Relaxed crystal structures

Li3Ni2SbO6 (C2/m), relaxed in r2SCAN+U:
{"group": "C2/m", "cell": {"a": 5.181, "b": 8.965, "c": 5.135, "beta": 109.72}, "sites": [["Sb", "2a", 0, 0, 0], ["Ni", "4g", 0, 0.3336, 0], ["Li", "2d", 0, 0.5, 0.5], ["Li", "4h", 0, 0.1752, 0.5], ["O", "4i", 0.7577, 0, 0.2287], ["O", "8j", 0.2369, 0.1596, 0.2333]]}
